Relaxed structures from a DFT study of interstitial Ni at the threading screw (c-type) dislocation in GaN (P63mc)

They can include metastable forms and reference structures, such as a clean host or a free molecule. Learned potentials proposed many of the starting structures, and made any amorphous part.

The defect in the dipole's cell (Ga336N336Ni), relaxed in r2SCAN:
673
Lattice="17.5781 -19.2567 2.5678 20.6375 19.2567 -2.5087 0 0 10.3674" pbc="T T T"
N 15.38 13.284 -1.391
N 16.969 10.525 -1.339
N 23.31 10.57 -1.315
N 24.89 13.34 -1.302
N 20.139 10.549 -1.248
N 18.543 13.308 -1.192
N 21.717 13.327 -1.167
N 20.109 16.084 -0.951
N 23.286 16.099 -0.997
Ga 13.753 8.683 -0.912
Ga 26.518 8.747 -0.91
Ga 15.347 11.439 -0.798
Ga 15.35 5.942 -0.655
Ga 24.925 5.997 -0.703
Ga 16.945 8.695 -0.683
Ga 23.328 8.735 -0.68
Ga 24.92 11.488 -0.745
Ga 20.139 8.714 -0.603
Ga 18.535 11.455 -0.621
Ga 21.727 11.474 -0.605
Ga 16.929 14.201 -0.575
Ga 18.549 5.959 -0.508
Ga 21.743 5.973 -0.519
Ga 20.121 14.213 -0.464
Ga 23.315 14.228 -0.517
Ga 23.354 3.23 -0.351
Ga 16.962 3.21 -0.321
Ga 20.157 3.222 -0.271
N 4.245 3.235 -0.25
Ga 18.508 16.954 -0.242
Ga 21.696 16.966 -0.229
Ga 12.2 0.463 0.022
Ga 15.387 0.468 -0.001
Ga 18.568 0.47 0.018
Ga 21.727 0.479 0.043
N 32.814 3.226 -0.015
Ga 24.847 0.481 0.09
N 7.494 3.222 0.062
N 9.264 0.388 0.235
Ga 2.627 2.287 0.231
Ga 17.008 -2.283 0.334
Ga 23.365 -2.294 0.428
Ga 5.824 2.283 0.354
Ga 34.456 2.27 0.382
N 31.244 5.987 0.446
N 28.198 -3.259 0.517
Ga 13.827 -2.278 0.485
N 9.052 5.936 0.508
Ga 31.26 2.271 0.641
N 29.569 3.208 0.558
N 10.619 8.684 0.704
N 29.656 8.749 0.708
Ga 24.946 -5.097 0.822
N 8.946 -3.134 0.77
Ga 26.481 -2.427 0.752
N 10.742 3.205 0.812
Ga 32.875 5.025 0.838
N 7.427 -5.909 0.907
Ga 12.245 -5.012 0.905
Ga 10.634 -2.237 0.936
Ga 9.05 2.381 0.875
Ga 7.391 5.022 0.878
N 28.059 5.988 0.872
N 12.225 5.932 0.977
N 13.795 8.681 1.044
N 26.482 8.746 1.044
Ga 10.651 -7.752 1.129
Ga 26.56 -7.825 1.098
N 31.381 -3.2 1.129
Ga 28.141 -5.068 1.211
Ga 29.709 5.045 1.236
N 24.902 5.963 1.25
Ga 8.984 7.763 1.159
N 15.393 11.423 1.155
N 24.894 11.506 1.209
N 5.809 -3.155 1.308
N 26.519 3.169 1.287
N 15.378 5.911 1.302
N 16.968 8.677 1.271
N 23.312 8.727 1.273
N 18.553 11.458 1.332
N 21.722 11.483 1.348
Ga 9.061 -4.972 1.354
N 13.806 3.131 1.441
Ga 10.584 5.014 1.396
N 18.559 5.927 1.447
N 21.737 5.945 1.436
N 20.141 8.703 1.351
N 16.975 14.212 1.38
N 23.303 14.257 1.437
Ga 7.475 -7.754 1.482
Ga 29.741 -7.818 1.456
N 34.514 -3.177 1.516
Ga 29.718 -2.227 1.517
Ga 12.165 7.773 1.543
Ga 28.115 7.82 1.511
N 20.133 14.236 1.489
N 16.981 3.161 1.636
N 23.346 3.178 1.608
Ga 31.323 -5.056 1.685
N 7.16 -0.365 1.66
N 20.165 3.174 1.686
Ga 13.758 10.52 1.652
Ga 26.52 10.579 1.697
N 18.543 16.991 1.711
N 21.707 17.003 1.725
Ga 5.871 -5.021 1.774
N 4.16 -0.387 1.802
Ga 28.154 2.293 1.772
Ga 26.539 5.066 1.754
Ga 15.351 7.773 1.842
Ga 24.932 7.819 1.824
Ga 15.372 13.237 1.842
Ga 7.393 -2.247 1.883
N 1.018 -0.408 1.851
N 32.879 -0.386 1.88
N 36.063 -0.413 1.92
N 28.265 0.331 1.865
Ga 13.756 5.02 1.872
Ga 16.953 10.516 1.892
Ga 23.332 10.566 1.914
Ga 24.925 13.327 1.925
N 12.253 0.288 1.978
N 15.418 0.393 1.954
N 18.594 0.416 1.974
N 21.78 0.421 2.001
N 24.981 0.408 2.044
Ga 18.549 7.785 1.995
Ga 21.742 7.804 1.992
Ga 20.141 10.544 1.982
Ga 18.542 13.28 2.038
Ga 12.233 2.217 2.056
Ga 16.956 5.037 2.1
Ga 23.346 5.059 2.069
Ga 21.73 13.304 2.062
N 18.606 -16.024 2.249
Ga 4.243 -2.276 2.182
Ga 32.891 -2.31 2.152
N 29.552 -0.274 2.186
N 2.612 2.351 2.187
Ga 20.153 5.048 2.162
Ga 23.317 16.061 2.23
N 15.394 -16.026 2.301
N 17.02 -2.336 2.288
N 20.209 -2.329 2.284
Ga 8.804 0.342 2.311
Ga 15.387 2.286 2.322
Ga 24.947 2.314 2.279
N 34.429 2.342 2.343
N 5.801 2.38 2.303
Ga 20.123 16.041 2.277
N 13.84 -2.358 2.436
N 23.411 -2.329 2.388
Ga 18.573 2.298 2.405
Ga 21.763 2.308 2.408
N 16.999 -13.289 2.498
N 20.208 -13.291 2.512
N 18.614 -5.072 2.497
N 13.791 -13.284 2.639
N 18.606 -10.552 2.608
N 17.011 -7.812 2.632
N 20.211 -7.814 2.627
N 15.422 -5.075 2.587
N 21.809 -5.071 2.558
Ga 2.595 0.462 2.587
Ga 5.713 0.474 2.583
N 31.222 2.439 2.616
N 23.422 -13.301 2.696
N 21.811 -10.559 2.692
N 15.404 -10.548 2.678
N 26.627 -2.368 2.703
Ga 17.009 -0.453 2.71
Ga 20.185 -0.448 2.724
Ga 34.478 0.44 2.693
Ga 31.36 0.547 2.707
Ga 37.649 0.453 2.665
Ga 17.01 -16.973 2.8
N 13.817 -7.805 2.79
N 23.408 -7.821 2.774
N 25 -5.077 2.779
Ga 13.849 -0.457 2.757
Ga 23.368 -0.439 2.781
N 8.964 2.268 2.831
N 7.42 5.054 2.831
N 32.848 5.085 2.794
N 25.013 -10.571 2.927
N 12.207 -10.52 2.894
N 12.234 -5.083 2.856
N 10.68 -2.418 2.895
Ga 26.568 -0.463 2.865
Ga 18.615 -3.204 2.993
Ga 21.797 -3.199 3.045
Ga 4.196 3.208 2.977
Ga 15.414 -14.225 3.118
Ga 18.601 -14.225 3.059
N 10.611 -7.757 3.085
N 26.596 -7.829 3.054
Ga 15.446 -3.207 3.072
Ga 10.719 -0.532 3.106
N 9.03 7.755 3.116
Ga 21.788 -14.228 3.15
Ga 17.012 -11.473 3.234
Ga 20.196 -11.475 3.244
Ga 17.027 -5.962 3.21
Ga 20.204 -5.96 3.198
N 28.19 -5.109 3.168
Ga 32.861 3.204 3.241
N 29.646 5.115 3.184
Ga 15.43 -8.717 3.339
Ga 18.61 -8.718 3.262
Ga 21.789 -8.723 3.336
Ga 23.378 -5.967 3.34
N 9.008 -4.982 3.315
Ga 24.974 -3.204 3.262
Ga 7.375 3.173 3.274
Ga 13.827 -11.465 3.376
Ga 23.379 -11.482 3.411
N 29.784 -7.825 3.412
N 7.43 -7.741 3.439
Ga 13.855 -5.965 3.382
Ga 12.303 -3.234 3.364
N 29.919 -2.575 3.45
N 10.629 4.964 3.357
N 12.206 7.742 3.5
N 28.068 7.829 3.467
Ga 12.241 -8.689 3.559
Ga 24.968 -8.735 3.555
Ga 26.549 -5.987 3.636
N 31.417 -5.123 3.635
N 13.791 10.517 3.608
Ga 10.654 -11.443 3.655
Ga 10.655 -5.921 3.718
N 5.84 -4.972 3.732
Ga 28.182 -3.285 3.749
N 28.01 2.329 3.748
N 26.464 5.077 3.707
Ga 8.978 5.914 3.733
Ga 31.302 5.995 3.658
N 26.485 10.585 3.652
N 7.426 -2.167 3.841
Ga 29.684 3.311 3.792
N 13.801 4.98 3.829
N 15.38 7.756 3.797
N 24.894 7.819 3.778
N 16.966 10.529 3.846
N 15.375 13.293 3.795
Ga 9.063 -8.678 3.883
Ga 28.148 -8.736 3.882
N 18.556 7.775 3.948
N 21.727 7.794 3.945
Ga 10.572 8.685 3.932
Ga 29.704 8.747 3.936
N 20.138 10.551 3.936
N 23.31 10.571 3.868
N 24.891 13.34 3.881
Ga 29.747 -5.995 4.044
Ga 9.078 -3.157 3.975
N 12.246 2.175 4.001
Ga 10.567 3.131 4.004
N 23.312 5.037 4.024
N 18.543 13.31 3.993
N 21.717 13.328 4.016
Ga 7.475 -5.918 4.134
N 32.986 -2.293 4.098
N 4.249 -2.229 4.137
N 16.973 5.008 4.054
N 20.147 5.024 4.116
Ga 28.109 6.005 4.111
Ga 29.753 -0.819 4.155
N 24.874 2.275 4.225
Ga 12.156 5.922 4.204
N 20.112 16.084 4.233
N 23.288 16.098 4.187
N 15.391 2.246 4.276
Ga 13.751 8.688 4.271
Ga 26.517 8.75 4.27
Ga 31.396 -3.341 4.395
N 18.569 2.263 4.359
N 21.74 2.273 4.363
Ga 15.344 11.445 4.386
Ga 24.92 11.489 4.438
Ga 5.892 -3.169 4.532
N 2.64 0.501 4.539
N 5.846 0.534 4.514
Ga 26.483 3.294 4.474
Ga 15.349 5.943 4.528
Ga 24.92 6.007 4.476
Ga 16.943 8.697 4.501
Ga 23.326 8.738 4.502
N 31.325 0.349 4.612
N 34.497 0.479 4.643
N 37.669 0.491 4.618
Ga 20.137 8.716 4.581
Ga 18.534 11.456 4.563
Ga 21.727 11.475 4.579
Ga 16.929 14.204 4.61
Ga 34.523 -3.243 4.742
N 13.783 -0.505 4.712
N 16.986 -0.489 4.664
N 20.173 -0.484 4.677
N 23.346 -0.479 4.733
Ga 13.748 3.196 4.664
Ga 18.547 5.96 4.675
Ga 21.739 5.978 4.665
Ga 20.121 14.213 4.72
Ga 23.315 14.227 4.667
N 16.995 -16.917 4.757
Ga 28.141 0.629 4.818
Ga 23.338 3.244 4.844
N 18.605 -3.227 4.947
Ga 7.505 -0.4 4.899
N 26.51 -0.409 4.853
N 4.243 3.235 4.934
Ga 16.961 3.21 4.862
Ga 20.153 3.223 4.914
Ga 18.513 16.955 4.942
N 18.598 -14.177 5.013
N 15.398 -3.226 5.028
N 21.811 -3.226 5.002
Ga 4.253 -0.448 5.036
Ga 21.698 16.966 4.955
N 15.4 -14.18 5.073
N 21.796 -14.171 5.103
Ga 1.052 -0.46 5.079
Ga 32.905 -0.518 5.077
Ga 36.085 -0.476 5.145
N 10.467 -0.402 5.087
N 17.003 -11.443 5.188
N 20.204 -11.444 5.197
N 18.608 -8.707 5.215
N 17.008 -5.966 5.163
N 20.213 -5.969 5.152
N 25.025 -3.21 5.212
Ga 12.201 0.463 5.205
Ga 15.391 0.468 5.182
Ga 18.577 0.47 5.201
Ga 21.752 0.482 5.222
Ga 24.914 0.515 5.232
N 7.493 3.223 5.245
N 32.745 3.182 5.196
N 13.805 -11.435 5.331
N 15.406 -8.7 5.293
N 21.811 -8.714 5.289
N 23.417 -5.973 5.294
N 13.801 -5.95 5.337
N 12.171 -3.196 5.326
N 23.407 -11.459 5.365
N 9.264 0.387 5.418
Ga 2.623 2.286 5.414
Ga 15.403 -16.06 5.529
Ga 18.592 -16.053 5.477
N 12.205 -8.676 5.513
N 25.011 -8.733 5.51
Ga 17.012 -2.282 5.517
Ga 20.198 -2.282 5.511
Ga 5.823 2.283 5.537
N 10.617 -11.417 5.607
N 26.612 -5.978 5.592
Ga 23.383 -2.269 5.619
Ga 34.417 2.263 5.562
N 31.273 6.061 5.612
Ga 17.006 -13.304 5.728
Ga 20.188 -13.302 5.741
N 10.592 -5.917 5.677
Ga 18.612 -5.037 5.726
N 28.229 -3.201 5.702
Ga 13.829 -2.278 5.668
N 29.641 3.487 5.71
N 9.052 5.937 5.692
Ga 18.604 -10.549 5.838
N 9.021 -8.673 5.838
N 28.195 -8.742 5.839
Ga 15.43 -5.031 5.817
Ga 21.796 -5.037 5.787
Ga 13.831 -13.295 5.871
Ga 23.373 -13.312 5.923
Ga 21.789 -10.554 5.921
Ga 15.424 -10.543 5.908
Ga 17.019 -7.791 5.863
Ga 20.202 -7.794 5.858
Ga 26.581 -2.22 5.873
Ga 31.088 2.183 5.858
N 10.619 8.688 5.888
N 29.659 8.767 5.894
Ga 13.839 -7.776 6.019
Ga 23.387 -7.8 6.001
N 29.786 -5.969 6.001
Ga 24.98 -5.03 5.999
N 8.948 -3.134 5.953
N 10.741 3.206 5.995
Ga 32.85 5.008 6.004
Ga 12.248 -10.518 6.119
N 7.428 -5.908 6.09
Ga 12.246 -5.012 6.088
Ga 10.635 -2.236 6.119
Ga 9.05 2.381 6.058
Ga 7.391 5.022 6.061
N 28.043 6.037 6.072
Ga 24.975 -10.569 6.155
N 12.224 5.934 6.16
N 13.793 8.687 6.227
N 26.469 8.769 6.225
Ga 10.652 -7.752 6.312
Ga 26.563 -7.803 6.283
N 31.375 -3.171 6.329
Ga 8.984 7.765 6.342
N 15.386 11.436 6.339
Ga 28.145 -5.022 6.398
N 29.289 0.987 6.381
N 26.424 3.261 6.408
N 24.88 5.995 6.432
N 24.888 11.514 6.393
Ga 9.062 -4.972 6.537
N 5.81 -3.155 6.491
Ga 29.751 5.209 6.456
N 15.376 5.914 6.485
N 16.965 8.683 6.455
N 20.137 8.706 6.535
N 23.302 8.739 6.456
N 18.549 11.463 6.516
N 21.717 11.488 6.532
Ga 29.738 -7.805 6.638
N 13.805 3.132 6.625
Ga 10.584 5.015 6.579
N 18.556 5.929 6.63
N 21.732 5.947 6.62
N 16.967 14.223 6.564
N 23.299 14.261 6.621
Ga 7.475 -7.753 6.665
N 34.518 -3.176 6.701
Ga 29.724 -2.175 6.683
Ga 28.198 2.682 6.737
Ga 12.165 7.775 6.726
Ga 28.103 7.861 6.698
N 20.129 14.239 6.673
N 7.161 -0.366 6.843
N 16.979 3.162 6.82
N 23.346 3.176 6.805
Ga 13.755 10.525 6.835
Ga 31.318 -5.041 6.865
N 20.162 3.176 6.87
Ga 26.515 10.594 6.882
N 18.539 16.994 6.896
N 21.705 17.004 6.909
Ga 5.872 -5.021 6.958
N 1.022 -0.409 7.034
N 4.161 -0.388 6.986
Ga 26.505 5.117 6.957
Ga 15.349 7.775 7.025
Ga 24.921 7.841 7.011
Ga 15.362 13.252 7.025
Ga 7.394 -2.247 7.066
N 32.903 -0.375 7.06
N 36.075 -0.414 7.103
N 29.638 -0.158 7.139
N 15.417 0.394 7.137
Ga 13.755 5.022 7.055
Ga 16.948 10.523 7.075
Ga 23.326 10.574 7.099
Ga 24.922 13.332 7.11
N 12.253 0.289 7.161
N 18.59 0.417 7.156
N 21.767 0.421 7.179
N 24.954 0.39 7.208
Ga 12.232 2.218 7.24
Ga 18.546 7.788 7.179
Ga 21.738 7.807 7.176
Ga 20.137 10.547 7.166
Ga 18.536 13.285 7.221
Ga 21.726 13.308 7.246
Ga 32.903 -2.294 7.329
Ga 16.955 5.038 7.284
Ga 20.15 5.05 7.346
Ga 23.342 5.061 7.255
N 18.599 -16.026 7.433
Ga 4.244 -2.276 7.365
N 2.614 2.35 7.37
Ga 23.315 16.063 7.414
N 15.375 -16.033 7.486
N 17.02 -2.335 7.471
N 20.207 -2.33 7.467
Ga 8.804 0.342 7.493
Ga 15.386 2.287 7.506
Ga 24.964 2.306 7.463
N 34.445 2.346 7.522
N 5.801 2.379 7.487
Ga 20.12 16.043 7.461
N 13.84 -2.357 7.619
N 23.401 -2.334 7.577
Ga 18.571 2.299 7.589
Ga 21.76 2.307 7.591
N 16.995 -13.293 7.682
N 20.206 -13.292 7.696
N 18.614 -5.073 7.68
N 21.808 -5.075 7.741
N 13.783 -13.292 7.826
N 18.605 -10.554 7.791
N 17.012 -7.812 7.816
N 20.21 -7.815 7.811
N 15.424 -5.072 7.77
N 26.616 -2.36 7.841
Ga 2.598 0.461 7.77
Ga 5.714 0.473 7.766
Ga 37.657 0.453 7.847
N 31.246 2.408 7.831
N 23.422 -13.3 7.88
N 15.403 -10.55 7.862
N 21.811 -10.56 7.875
N 25.001 -5.083 7.95
Ga 13.848 -0.456 7.94
Ga 17.007 -0.452 7.893
Ga 20.176 -0.449 7.906
Ga 34.499 0.445 7.866
Ga 16.999 -16.974 7.981
N 13.823 -7.797 7.972
N 23.408 -7.822 7.954
N 12.236 -5.08 8.04
Ga 23.342 -0.442 7.96
Ga 31.426 0.51 7.959
N 8.964 2.267 8.014
N 7.42 5.052 8.015
N 32.847 5.093 7.963
N 25.014 -10.567 8.11
N 12.222 -10.496 8.074
N 10.68 -2.416 8.078
Ga 18.599 -14.226 8.242
N 26.6 -7.817 8.238
Ga 18.613 -3.205 8.176
Ga 21.791 -3.205 8.23
Ga 26.453 -0.485 8.18
Ga 4.197 3.207 8.16
Ga 15.406 -14.231 8.301
Ga 21.787 -14.228 8.333
N 10.613 -7.75 8.269
Ga 15.446 -3.205 8.256
Ga 10.719 -0.531 8.29
Ni 28.462 0.742 8.262
N 9.03 7.751 8.3
Ga 17.011 -11.475 8.418
Ga 20.195 -11.476 8.427
Ga 18.609 -8.719 8.445
Ga 17.026 -5.962 8.393
Ga 20.203 -5.963 8.381
N 28.196 -5.067 8.355
Ga 24.976 -3.213 8.422
Ga 32.881 3.213 8.383
N 29.664 5.106 8.415
Ga 15.43 -8.718 8.522
Ga 21.79 -8.724 8.518
Ga 23.38 -5.97 8.518
N 9.008 -4.978 8.498
Ga 12.304 -3.231 8.547
Ga 7.375 3.172 8.457
N 10.629 4.962 8.541
Ga 13.825 -11.468 8.558
Ga 23.38 -11.481 8.594
N 29.782 -7.813 8.595
N 7.428 -7.733 8.622
Ga 13.858 -5.96 8.565
N 29.909 -2.415 8.619
N 27.99 2.487 8.65
Ga 12.249 -8.674 8.743
Ga 24.971 -8.73 8.737
N 12.207 7.739 8.684
N 28.065 7.829 8.653
Ga 10.674 -11.399 8.84
Ga 26.556 -5.971 8.816
N 31.402 -5.091 8.814
N 13.795 10.51 8.791
N 26.483 10.584 8.837
Ga 10.656 -5.916 8.902
N 5.838 -4.969 8.916
Ga 28.189 -3.226 8.921
N 26.46 5.058 8.914
Ga 8.979 5.911 8.916
Ga 31.317 5.991 8.861
N 7.426 -2.165 9.025
Ga 29.716 3.255 8.959
N 13.802 4.979 9.013
N 15.382 7.754 8.981
N 24.894 7.816 8.965
Ga 9.063 -8.664 9.067
Ga 28.149 -8.731 9.064
N 18.558 7.773 9.132
N 21.729 7.791 9.129
Ga 10.573 8.678 9.116
Ga 29.703 8.744 9.12
Ga 29.74 -5.983 9.227
Ga 9.079 -3.154 9.158
N 12.247 2.174 9.185
Ga 10.567 3.13 9.188
N 16.975 5.007 9.238
N 23.316 5.028 9.209
Ga 7.475 -5.913 9.319
N 32.978 -2.261 9.283
N 4.248 -2.228 9.321
N 20.148 5.022 9.299
Ga 28.109 5.997 9.288
N 24.912 2.241 9.429
Ga 12.157 5.92 9.388
N 15.391 2.246 9.46
N 18.57 2.263 9.543
N 21.745 2.269 9.545
Ga 31.378 -3.31 9.554
Ga 5.891 -3.167 9.717
Ga 29.898 -0.829 9.712
N 2.641 0.502 9.723
N 5.846 0.535 9.698
Ga 26.545 3.245 9.685
N 16.981 -0.49 9.847
N 34.507 0.492 9.823
N 37.673 0.494 9.802
Ga 13.749 3.195 9.848
N 17.001 -16.917 9.938
Ga 34.515 -3.234 9.927
N 13.78 -0.505 9.896
N 20.156 -0.488 9.86
N 23.297 -0.497 9.915
N 31.35 0.432 9.889
N 18.597 -3.23 10.131
N 26.252 -0.722 10.133
Ga 7.505 -0.4 10.083
N 18.598 -14.178 10.196
N 15.395 -3.227 10.212
N 21.79 -3.24 10.186
Ga 4.254 -0.447 10.22
N 15.402 -14.178 10.257
N 21.796 -14.173 10.286
N 17.004 -5.967 10.347
N 20.203 -5.976 10.335
Ga 1.054 -0.46 10.263
Ga 32.943 -0.511 10.297
Ga 36.092 -0.474 10.331
N 10.466 -0.402 10.271
N 17.002 -11.444 10.371
N 20.201 -11.449 10.38
N 18.605 -8.71 10.398
N 24.95 -3.322 10.381
Ga 27.921 0.045 10.373
N 23.404 -11.464 10.548
N 13.804 -11.433 10.513
N 15.404 -8.7 10.476
N 21.801 -8.727 10.471
N 13.799 -5.95 10.521
N 23.39 -6.011 10.473
N 12.169 -3.196 10.51
Ga 15.414 -16.057 10.709
Ga 18.596 -16.053 10.66
N 12.203 -8.677 10.699
N 25.005 -8.745 10.693
Ga 20.187 -2.285 10.696
N 10.618 -11.42 10.797
N 26.6 -6.007 10.774
Ga 17.007 -13.304 10.911
Ga 20.188 -13.305 10.925
N 10.591 -5.917 10.861
Ga 18.607 -5.039 10.91
Ga 13.831 -13.294 11.047
Ga 18.603 -10.55 11.022
N 28.197 -8.752 11.022
N 9.019 -8.674 11.023
Ga 17.017 -7.792 11.047
Ga 20.198 -7.8 11.041
Ga 15.428 -5.032 11.002
Ga 21.786 -5.049 10.97
Ga 23.372 -13.316 11.106
Ga 21.785 -10.562 11.105
Ga 15.423 -10.543 11.091
Ga 13.838 -7.777 11.205
Ga 23.375 -7.824 11.186
N 29.793 -5.988 11.183
Ga 24.973 -10.578 11.338
Ga 12.249 -10.519 11.307
